Relaxed structures from a DFT study of an O vacancy near the interface of Hf0.5Zr0.5O2/SiO2 on Si(001)

They can include metastable forms and reference structures, such as a clean host or a free molecule. Learned potentials proposed many of the starting structures, and made any amorphous part.

A periodic cell (H8Hf34O259Si244Zr32, charge +1, net moment 1 μB), relaxed in HSE06:
577
Lattice="10.8885 10.8885 0 -10.8885 10.8885 0 1.0861 -0.355 38.0228" pbc="T T T"
O 2.87 13.624 0.146
O -2.565 8.131 0.213
O -8.031 13.615 0.194
O -2.577 18.983 0.241
Si -1.441 9.306 0.257
Si 4.02 14.774 0.303
Si -1.428 20.127 0.318
Si 1.983 7.067 0.385
Si -6.802 9.364 0.429
Si 4.101 9.388 0.434
Si 1.6 12.647 0.442
Si -6.881 14.764 0.355
Si 1.977 17.918 0.376
Si 1.601 1.725 0.471
Si -3.669 6.986 0.54
Si -1.705 3.567 0.646
Si -3.401 12.705 0.589
Si 7.481 12.703 0.582
Si -1.718 14.472 0.631
Si -3.696 17.849 0.553
Si 0.233 8.181 1.544
Si -8.056 10.928 1.639
Si 2.83 10.955 1.622
Si 0.243 19.021 1.584
Si -2.423 10.924 1.722
Si 8.461 10.91 1.71
Si -5.225 13.682 1.69
Si 5.666 13.7 1.675
Si 3.005 16.352 1.739
Si -2.559 5.393 1.825
Si 2.991 5.481 1.752
Si -5.259 8.199 1.76
Si 5.621 8.198 1.771
Si -2.578 16.269 1.841
Si 0.099 2.759 1.893
Si 0.097 13.667 1.872
Si -1.091 6.813 3.006
Si -9.359 9.529 3.018
Si 1.528 9.55 3
Si -6.618 12.262 2.994
Si 4.27 12.281 2.982
Si -1.103 17.676 3.029
Si 1.547 4.164 3.099
Si -6.555 6.806 3.134
Si 4.327 6.809 3.147
Si -3.86 9.581 3.056
Si 7.027 9.577 3.058
Si 1.55 15.053 3.093
Si -1.121 1.285 3.202
Si -3.96 4.123 3.172
Si -1.11 12.189 3.197
Si -3.967 14.995 3.189
Si -2.543 2.713 4.443
Si -7.974 8.193 4.401
Si -2.483 8.174 4.374
Si 2.905 8.206 4.394
Si -5.257 10.92 4.398
Si 5.628 10.928 4.388
Si -7.962 13.628 4.387
Si 2.928 13.632 4.386
Si -2.488 19.06 4.381
Si -5.248 5.477 4.543
Si 0.21 5.505 4.458
Si 5.635 5.474 4.549
Si -10.64 10.834 4.501
Si 0.256 10.846 4.497
Si -2.538 13.598 4.453
Si 0.213 16.38 4.468
Si -1.159 4.099 5.776
Si 4.252 4.081 5.81
Si -3.83 6.843 5.805
Si 7.055 6.84 5.81
Si 1.572 6.856 5.788
Si -6.6 9.547 5.77
Si -1.147 9.503 5.796
Si 4.285 9.554 5.763
Si -9.287 12.26 5.788
Si -3.902 12.253 5.79
Si 1.607 12.264 5.791
Si 6.982 12.258 5.784
Si -1.155 14.98 5.787
Si 4.255 14.973 5.806
Si 1.574 17.737 5.794
Si -1.151 20.385 5.804
Si 0.215 2.735 7.129
Si 2.915 5.479 7.136
Si -5.221 8.197 7.141
Si 5.662 8.2 7.137
Si -2.517 10.889 7.116
Si 8.366 10.892 7.113
Si -5.246 13.621 7.143
Si 0.219 13.619 7.138
Si 5.64 13.622 7.142
Si 2.919 16.364 7.14
Si -2.496 5.455 7.164
Si 0.211 8.167 7.168
Si -7.936 10.911 7.161
Si 2.955 10.913 7.162
Si -2.495 16.342 7.168
Si 0.211 19.05 7.171
Si -1.167 1.367 8.47
Si -3.885 4.086 8.495
Si 1.567 4.12 8.483
Si -6.584 6.813 8.491
Si -1.138 6.811 8.532
Si 4.302 6.814 8.489
Si -9.31 9.531 8.498
Si -3.85 9.549 8.499
Si 1.579 9.533 8.499
Si 7.034 9.551 8.498
Si -6.567 12.268 8.521
Si -1.164 12.252 8.476
Si 4.321 12.268 8.524
Si -3.884 14.974 8.497
Si 1.571 15.006 8.488
Si -1.138 17.697 8.537
Si 2.964 2.793 9.825
Si 0.179 10.871 9.825
Si 11.065 10.873 9.819
Si -2.532 13.601 9.85
Si 8.354 13.6 9.848
Si 2.965 13.677 9.831
Si 0.221 5.448 9.878
Si -5.23 5.45 9.859
Si 5.659 5.453 9.858
Si -7.925 8.184 9.855
Si -2.511 8.181 9.873
Si 2.963 8.184 9.857
Si 8.375 8.182 9.871
Si -5.182 10.912 9.863
Si 5.704 10.912 9.867
Si 0.223 16.334 9.88
Si 1.577 1.384 11.051
Si 1.577 12.269 11.06
Si -1.194 4.092 11.181
Si -3.886 6.82 11.211
Si 1.598 6.822 11.213
Si 7.002 6.822 11.214
Si -6.512 9.529 11.192
Si 4.375 9.527 11.197
Si -1.189 14.978 11.184
Si 1.599 17.711 11.212
Si 4.327 4.11 11.261
Si -1.17 9.539 11.257
Si 9.717 9.541 11.253
Si -3.85 12.247 11.278
Si 7.039 12.247 11.279
Si 4.328 14.995 11.263
Si 0.187 2.658 12.402
Si -7.897 10.983 12.373
Si 2.987 10.976 12.384
Si 0.187 13.545 12.412
Si -2.532 5.472 12.562
Si 2.983 5.52 12.599
Si -5.185 8.174 12.633
Si 0.232 8.175 12.569
Si 5.703 8.175 12.641
Si -5.197 13.624 12.642
Si 5.691 13.622 12.646
Si -2.526 16.364 12.56
Si 2.981 16.406 12.597
Si 0.233 19.067 12.565
Si -2.544 10.85 12.686
Si 8.344 10.849 12.687
Si 1.54 4.043 13.677
Si -9.192 9.611 13.705
Si 1.693 9.602 13.719
Si 1.543 14.931 13.685
Si -1.144 6.822 13.926
Si -6.593 12.207 13.908
Si -1.082 12.211 13.901
Si 4.296 12.203 13.911
Si 9.809 12.214 13.894
Si -1.136 17.713 13.927
Si -3.853 4.125 14.003
Si -6.609 6.904 14.046
Si -3.847 15.013 13.994
Si 4.278 6.905 14.059
Si -3.862 9.479 14.146
Si 7.032 9.48 14.154
Si 2.632 2.523 15.034
Si 0.065 5.179 15.044
Si 2.632 13.405 15.037
Si 0.587 0.189 15.118
Si 0.581 11.071 15.128
Si 0.066 16.069 15.051
Si -2.138 2.97 15.152
Si -7.577 8.776 15.169
Si 3.31 8.78 15.191
Si -5.772 10.408 15.207
Si 5.121 10.408 15.214
Si -2.138 13.86 15.156
Si -5.004 5.747 15.32
Si 5.897 5.744 15.312
Si -2.632 7.845 15.472
Si 8.268 7.844 15.479
O 1.581 1.397 15.586
O -1.026 4.082 15.647
O 1.577 12.281 15.583
O -1.03 14.975 15.648
O -3.814 6.767 15.768
O 7.083 6.768 15.761
H 0.855 5.798 16.13
H 0.848 16.686 16.143
O 3.063 3.37 16.355
O 3.056 14.235 16.369
O 0.324 10.232 16.518
O -2.701 13.089 16.48
O 8.189 13.083 16.474
O 0.322 21.11 16.495
H -5.51 10.83 16.613
H 5.384 10.834 16.619
O 2.528 19.539 16.634
O 5.234 5.314 16.734
O 2.534 8.674 16.663
O 5.2 16.225 16.74
O -1.973 8.09 16.97
O -1.964 18.961 16.983
Si 1.303 9.357 17.486
Si 1.309 20.239 17.459
Si 2.611 3.4 17.903
Si 2.595 14.264 17.915
O -0.836 5.91 17.974
Si -2.973 13.546 18.002
Si 7.91 13.559 17.99
O -4.416 14.284 17.998
O 6.484 14.326 17.965
O -0.819 16.794 18.017
O 1.098 4.004 18.053
O 1.089 14.88 18.068
Si -5.518 15.453 18.144
Si 5.345 15.455 18.14
Si -1.056 7.498 18.18
O 0.385 8.216 18.162
Si -1.04 18.384 18.195
O 0.398 19.109 18.161
O -1.64 3.478 18.459
O -8.217 12.787 18.464
O 2.635 12.767 18.486
O -1.646 14.369 18.472
O 3.854 4.189 18.614
Si -0.365 4.491 18.61
O -8.932 10.267 18.615
O 3.842 15.046 18.619
Si -0.365 15.367 18.645
O 1.925 10.259 18.67
O -3.211 12.276 18.936
O 7.643 12.306 18.938
O -4.939 5.477 19.339
O 6.021 5.484 19.313
Si -8.813 11.656 19.424
Si 2.037 11.656 19.47
O -1.744 7.741 19.657
O -1.713 18.639 19.677
O 0.597 1.305 19.865
O 6.82 10.019 19.922
O 0.556 12.192 19.906
O -4.103 10.037 19.967
O -0.165 4.709 20.191
Si 7.656 11.382 20.247
O -0.149 15.562 20.231
Si -3.252 11.396 20.275
O 9.24 11.075 20.527
O -1.68 11.086 20.612
O -7.918 11.458 20.739
O 2.915 11.491 20.8
Si -4.471 16.006 20.844
Si -4.546 5.124 20.867
Si -0.396 1.012 21.08
Si -0.418 11.911 21.141
O -3.082 4.534 21.186
Hf -4.821 8.726 21.229
Hf 6.124 8.69 21.176
O -3.015 15.41 21.19
Si -1.598 7.957 21.257
Si -1.558 18.852 21.277
O -5.602 14.994 21.448
O -4.573 6.605 21.542
O 6.381 6.594 21.525
O 5.247 14.999 21.532
O 3.3 5.766 21.63
O -3.774 12.136 21.598
O 7.15 12.086 21.594
O -0.513 8.978 21.737
Zr -1.142 4.428 21.812
O 3.299 16.66 21.78
O -0.477 19.87 21.766
O -0.826 2.364 21.941
O 4.241 8.241 21.878
Zr -1.094 15.339 21.879
O -6.67 8.246 22.006
O -2.995 8.444 22.003
O 7.931 8.448 22.007
O -0.819 13.266 22.007
O 2.761 3.209 22.117
O -1.451 6.55 22.106
O 1.662 7.795 22.097
O -1.417 17.445 22.126
Si 3.881 4.353 22.174
O 2.735 14.114 22.245
O 1.644 18.648 22.246
O 0.404 0.339 22.334
Si 3.092 7.191 22.33
Si 3.866 15.241 22.31
O 0.385 11.229 22.395
Si 3.085 18.083 22.477
O 5.777 10.02 22.563
O -5.182 10.094 22.572
Hf -7.882 12.005 22.63
Hf 2.955 12.02 22.699
O 0.417 4.762 23.149
Zr 0.801 9.249 23.16
O 4.783 12.531 23.164
O -6.11 12.604 23.218
Zr 0.806 20.184 23.22
Zr -3.282 6.582 23.309
O 0.427 15.667 23.284
Zr -3.244 17.484 23.336
O 2.732 10.047 23.386
O -8.142 10.07 23.406
Hf 6.513 11.731 23.444
Hf -4.376 11.787 23.456
O 1.606 1.889 23.846
O 3.87 4.563 23.833
O -4.401 15.887 23.838
O -2.027 4.82 23.915
O -4.434 5.031 23.914
O 1.558 12.802 23.942
Hf -0.423 1.588 23.998
O 3.397 7.17 23.994
Zr 4.558 9.112 24.004
O 3.863 15.432 23.978
O -2.004 15.777 24.006
O -4.946 7.583 24.139
O 5.945 7.565 24.094
Zr -6.318 9.181 24.111
Hf -0.455 12.482 24.065
O 8.395 12.806 24.067
O -2.508 12.882 24.1
O 3.398 18.064 24.144
Hf 1.889 3.851 24.225
Hf 1.863 14.753 24.383
O 0.609 7.839 24.639
Zr -0.428 6.002 24.677
O -2.134 7.367 24.796
O -0.337 10.662 24.843
O 10.694 10.668 24.792
Zr -0.439 16.966 24.798
O -2.134 18.336 24.819
O 0.635 18.787 24.762
O -4.702 10.227 24.923
Hf 5.047 5.924 24.992
O 6.086 10.223 24.959
Zr 7.496 14.45 24.997
Zr -3.397 14.521 25.065
Hf 5.056 16.862 25.106
O 0.075 3.106 25.317
O 1.419 5.529 25.412
O 3.575 11.672 25.423
O 6.333 12.711 25.403
O -7.158 11.543 25.465
O -4.548 12.709 25.465
O 0.064 13.98 25.455
O 1.397 16.452 25.567
O 3.635 8.853 25.886
O 2.647 3.171 26.035
Hf 2.161 7.342 26.017
O -7.191 8.839 26.014
O -5.279 15.045 25.995
O 5.627 15.053 26.042
Hf 2.17 18.284 26.117
Zr 4.528 13.231 26.295
Zr -6.402 13.269 26.276
O 2.631 14.097 26.25
O 6.719 6.34 26.367
O 3.784 6.122 26.54
O -4.236 6.414 26.5
O -1.014 5.939 26.593
O 8.623 9.738 26.556
Zr -4.056 10.861 26.712
O -1.069 16.945 26.687
O 3.783 16.994 26.719
Hf -2.455 7.403 26.808
Hf 8.323 7.596 26.834
O -2.448 9.572 26.817
Zr 6.772 10.588 26.797
O -2.881 3.644 26.902
O 1.2 9.119 26.893
Hf -0.465 10.437 26.898
Hf 10.54 10.445 26.858
Zr 2.988 10.489 26.885
O 1.456 0.801 27.03
Zr -7.802 10.514 27.026
O -2.912 14.676 26.977
O 1.299 20.035 27.02
O 1.369 11.668 27.086
O 9.92 12.352 27.1
Hf 0.894 2.718 27.217
O -1.02 12.352 27.212
Hf 0.879 13.613 27.314
O 4.835 11.508 27.538
O 6.506 8.816 27.667
O -6.184 11.811 27.704
Zr 6.532 15.671 27.872
Zr -4.414 15.865 27.905
O 1.847 6.807 28.029
O -0.868 7.801 28.128
O -3.66 12.189 28.201
O 4.992 14.046 28.223
O 1.845 17.78 28.184
O -0.904 18.858 28.158
O -0.543 3.902 28.297
O 7.309 11.944 28.25
O -6.045 14.504 28.289
O -0.493 14.848 28.334
Hf 8.855 13.362 28.446
O 2.167 3.749 28.472
Zr 3.321 5.419 28.521
O -2.775 6.022 28.542
Hf -2.079 13.462 28.498
Zr 3.252 16.44 28.641
O -2.859 17.105 28.589
Hf -0.846 5.834 28.846
O 2.909 9.499 28.814
O 2.247 14.715 28.828
Hf -0.932 16.822 28.84
O 5.172 6.372 28.905
O -0.321 10.216 28.944
Zr 0.894 8.485 28.987
O -8.025 9.727 29.05
O 10.599 10.386 28.952
O 5.285 16.861 29.007
Zr 0.824 19.494 29.127
Zr 5.614 12.461 29.373
Zr -5.283 12.79 29.427
O 0.772 1.927 29.503
Hf 5.676 8.312 29.466
O 7.262 14.347 29.46
O -3.667 14.433 29.526
O 0.737 12.622 29.556
O 5.368 10.409 29.877
O 3.639 12.217 29.984
O -5.218 10.899 30.108
O -7.238 12.451 30.11
O 0.326 6.916 30.219
O 0.185 17.877 30.27
Hf 2.242 2.971 30.378
O 2.969 5.113 30.442
O -1.776 12.715 30.369
O 9.133 12.859 30.407
O 7.243 8.186 30.525
Hf 2.191 13.518 30.46
O -3.817 7.99 30.551
Hf 3.398 10.207 30.59
Hf -6.974 10.367 30.577
Zr -0.275 11.241 30.715
Zr 10.82 11.429 30.723
O 3.455 16.768 30.706
Hf -5.376 6.801 30.813
O -1.455 15.627 30.82
O -1.465 4.786 30.92
O 1.279 9.434 30.876
O 4.335 8.421 31.009
O 0.751 20.349 31.04
O -6.441 8.458 31.189
O -1.296 8.883 31.251
O 5.745 13.537 31.329
O -5.164 13.688 31.408
Zr 7.861 14.199 31.418
Zr -3.079 14.235 31.53
O 0.997 14.841 31.555
O 0.971 3.956 31.721
Si -2.839 8.633 31.665
O 1.695 1.188 31.829
O 1.834 11.833 31.82
O -4.099 5.323 31.919
O 3.415 14.469 32.033
Si -0.418 15.497 32.026
Si -0.403 4.683 32.13
Hf 0.368 7.998 32.132
Si 7.571 8.508 32.063
O 3.349 3.468 32.286
O -3.399 10.022 32.279
O -3.791 15.963 32.256
Hf 0.107 18.888 32.282
O 2.374 7.348 32.412
O 9.03 7.966 32.351
O 7.32 10.068 32.382
O 9.74 11.051 32.387
Zr 2.318 16.275 32.407
Zr 2.467 5.316 32.53
O -1.056 11.256 32.549
O 2.234 18.313 32.523
O -7.773 10.078 32.646
Si 4.726 13.689 32.595
O -3.245 12.678 32.728
O 7.725 12.721 32.7
Si -6.154 13.659 32.689
O 0.214 16.799 32.742
O 0.162 6.043 32.765
O -2.82 7.49 32.849
O 3.28 9.955 32.824
O 4.694 6.022 33.047
O 6.409 7.71 32.963
Si -2.599 11.235 33.033
Si 8.275 11.235 33.015
Si -8.231 11.596 33.042
O -6.687 12.157 33.019
O 4.16 12.24 33.044
O -5.426 7.025 33.084
Hf 4.103 8.045 33.099
Si 2.74 11.453 33.14
O -1.106 14.502 33.13
Si -3.913 6.349 33.199
Hf -7.092 8.291 33.244
O -1.132 3.73 33.25
Si 6.327 6.03 33.264
O 0.105 8.795 33.932
O 5.305 14.439 33.919
O -5.526 14.349 34.023
O 0.199 19.692 34.081
O 2.674 16.309 34.332
O 1.962 0.784 34.468
O 2.381 5.326 34.483
O 1.935 11.687 34.485
O -3.43 5.707 34.578
O -2.849 10.976 34.628
O 8.117 11.065 34.628
O 7.096 5.926 34.69
Si -0.93 14.34 34.8
Si -0.862 3.474 34.888
O 3.482 7.686 34.941
O 3.321 18.707 35.08
O 0.63 2.865 35.205
O 0.613 13.841 35.152
O -2.088 13.358 35.293
O -1.347 15.795 35.349
O -1.594 7.48 35.423
Si -0.156 8.249 35.428
O 8.786 13.467 35.358
O 3.423 13.566 35.436
Si 5.044 13.859 35.448
O -1.677 18.358 35.389
O 3.449 2.609 35.494
Si 2.456 6.555 35.531
O 6.151 12.652 35.548
Si -5.826 13.786 35.538
Si 2.429 17.412 35.521
Si -0.18 19.015 35.484
Si 1.959 1.952 35.598
O -1.082 4.927 35.55
Si 1.934 12.903 35.567
Si -2.46 16.961 35.618
Si -2.254 6.043 35.677
Si -3.147 12.175 35.667
Si 7.74 12.256 35.653
O -4.736 12.57 35.658
O 0.87 17.794 35.687
O 0.994 7.183 35.769
O -0.125 9.315 36.682
O 5.379 14.812 36.727
O -0.041 20.048 36.745
O -5.494 14.776 36.784
O 1.876 1.246 37.048
O 2.823 5.947 36.989
O 1.851 12.221 37.027
O 2.804 16.798 36.97
O -3.001 5.993 37.106
O 8.056 11.773 37.147
O -3.032 16.865 37.126
H -5.085 9.576 37.229
H 5.838 9.596 37.244
O -2.768 11.726 37.157
H -0.107 3.616 37.348
H -0.175 14.552 37.317
O -6.791 7.865 37.983
O 4.105 7.9 37.985
